Relaxed structures: I-42d AgAlTe2(110) on P42/mnm TiO2(100)

1 cell of AgAlTe2(110) on 4 of TiO2(100), with [1-11] along [01-2]; the film is strained by +2.4% and −1.7% in the plane and +0.1% along its normal. The learned potential PET-MAD placed the film on the substrate, for up to three pairs of terminations. DFT then relaxed up to 6 Å on each side of the interface, with the rest of the substrate held and the rest of the film rigid, and the same atoms of each slab alone.

The interface (9 Ag, 9 Al, 64 O, 18 Te and 32 Ti atoms), relaxed in r2SCAN+rVV10:
132
Lattice="5.9148 4.5875 0 -5.9148 4.5875 0 0 0 51.84" pbc="T T F"
O -0.002 1.715 6.773
O -2.959 6.302 6.773
O -0.002 6.302 6.773
O 2.956 6.302 6.773
Ti -1.482 2.211 7.748
Ti 1.475 2.211 7.748
Ti -1.482 6.798 7.748
Ti 1.475 6.798 7.748
O -2.955 3.413 8.53
O 0.003 3.413 8.53
O 2.96 3.413 8.53
O 0.003 8 8.53
O -4.435 5.592 9.116
O -1.478 5.592 9.116
O 1.48 5.592 9.116
O 4.437 5.592 9.116
Ti -2.967 4.555 9.99
Ti -0.01 4.555 9.99
Ti 2.948 4.555 9.99
Ti -0.01 9.142 9.99
O -4.437 3.74 10.884
O -1.479 3.74 10.884
O 1.478 3.74 10.884
O 4.436 3.74 10.884
O 0.001 1.45 11.398
O -2.957 6.037 11.398
O 0 6.037 11.398
O 2.958 6.037 11.398
Ti -1.479 2.294 12.303
Ti 1.479 2.294 12.303
Ti -1.479 6.881 12.303
Ti 1.479 6.881 12.303
O -2.957 3.192 13.201
O 0 3.192 13.201
O 2.957 3.192 13.201
O 0 7.779 13.201
O -4.436 5.485 13.699
O -1.479 5.485 13.699
O 1.479 5.485 13.699
O 4.436 5.485 13.699
Ti 0 0 14.597
Ti -2.957 4.588 14.597
Ti 0 4.588 14.597
Ti 2.957 4.588 14.597
O -4.436 3.689 15.495
O -1.479 3.69 15.495
O 1.479 3.689 15.495
O 4.436 3.689 15.495
O 0 1.396 15.992
O -2.957 5.983 15.992
O 0 5.983 15.992
O 2.957 5.983 15.992
Ti -1.479 2.294 16.89
Ti 1.479 2.294 16.89
Ti -1.479 6.881 16.89
Ti 1.479 6.881 16.89
O -2.957 3.192 17.788
O 0 3.192 17.788
O 2.957 3.192 17.788
O 0 7.779 17.788
O -4.436 5.485 18.286
O -1.479 5.485 18.286
O 1.479 5.485 18.286
O 4.436 5.485 18.286
Ti 0 0 19.184
Ti -2.957 4.588 19.184
Ti 0 4.588 19.184
Ti 2.957 4.588 19.184
O -4.436 3.716 20.074
O -1.475 3.715 20.075
O 1.473 3.713 20.079
O 4.438 3.719 20.068
O 0 1.414 20.615
O -2.959 6.003 20.608
O 0.002 6.016 20.607
O 2.957 6.005 20.617
Ti -1.48 2.244 21.508
Ti 1.495 2.248 21.462
Ti -1.437 6.895 21.541
Ti 1.446 6.905 21.476
O -2.944 3.297 22.332
O 2.952 3.298 22.311
O -0.012 3.301 22.376
O 0.003 7.894 22.353
O 1.468 5.682 22.944
O -4.419 5.664 22.958
O -1.478 5.673 22.963
O 4.435 5.681 22.992
Ti -3.012 4.524 23.665
Ti 2.972 4.482 23.697
Ti 0.077 4.58 23.693
Ti -0.002 9.151 23.921
O -4.388 3.817 24.627
O 1.493 3.904 24.619
O 4.39 3.827 24.651
O -1.548 4.009 24.817
Te 0.359 1.618 26.311
Al -1.153 3.711 26.536
Te 0.072 6.046 26.701
Ag 4.971 4.039 27.296
Te -2.779 3.537 28.599
Ag 1.415 1.102 28.818
Al 1.627 5.978 28.769
Te 2.875 3.667 28.964
Te 0.111 6.126 30.922
Al 4.481 3.669 31.037
Ag -1.384 3.776 31.014
Te -0.011 1.3 31.16
Te 2.999 3.563 33.189
Al 1.545 1.368 33.28
Ag 1.565 5.966 33.286
Te -2.9 3.769 33.368
Te 0.054 1.471 35.439
Al -1.41 3.663 35.526
Ag 4.52 3.667 35.518
Te 0.046 5.857 35.615
Te -2.916 3.563 37.677
Ag 1.565 1.378 37.774
Al 1.545 5.955 37.769
Te 3.014 3.769 37.856
Te 0.054 6.059 39.927
Ag -1.394 3.667 40.006
Al 4.505 3.663 40.014
Te 0.046 1.27 40.103
Te 2.962 3.577 42.115
Al 1.599 1.325 42.243
Te -2.984 3.631 42.325
Ag 1.173 5.815 42.501
Al -0.88 3.8 43.837
Ag -0.795 8.007 43.828
Te 0.18 1.483 44.422
Te 0.132 5.745 45.062

The strained slab of I-42d AgAlTe2(110) alone (9 Ag, 9 Al and 18 Te atoms), relaxed in r2SCAN+rVV10:
36
Lattice="5.9148 4.5875 0 -5.9148 4.5875 0 0 0 33.6" pbc="T T F"
Te 0.143 1.569 7.266
Te 0.214 5.867 7.909
Al -0.832 3.539 8.493
Ag -0.787 8.502 8.51
Ag 1.162 1.509 9.82
Te -2.951 3.716 9.979
Al 1.636 6.018 10.076
Te 2.982 3.748 10.215
Te 0.104 6.079 12.221
Al 4.514 3.65 12.332
Ag -1.383 3.702 12.295
Te 0.05 1.272 12.398
Te 3.014 3.567 14.47
Al 1.56 1.372 14.561
Te -2.886 3.773 14.649
Ag 1.58 5.97 14.567
Te 0.068 1.476 16.72
Al -1.396 3.667 16.808
Ag 4.535 3.672 16.799
Te 0.06 5.861 16.896
Te -2.901 3.567 18.958
Al 1.56 5.96 19.05
Ag 1.58 1.383 19.055
Te 3.029 3.773 19.137
Te 0.068 6.063 21.208
Ag -1.38 3.672 21.287
Al 4.519 3.667 21.296
Te 0.06 1.274 21.385
Te 2.977 3.581 23.396
Al 1.613 1.329 23.524
Te -2.969 3.636 23.606
Ag 1.188 5.819 23.782
Al -0.865 3.805 25.118
Ag -0.781 8.011 25.11
Te 0.195 1.487 25.703
Te 0.147 5.75 26.343
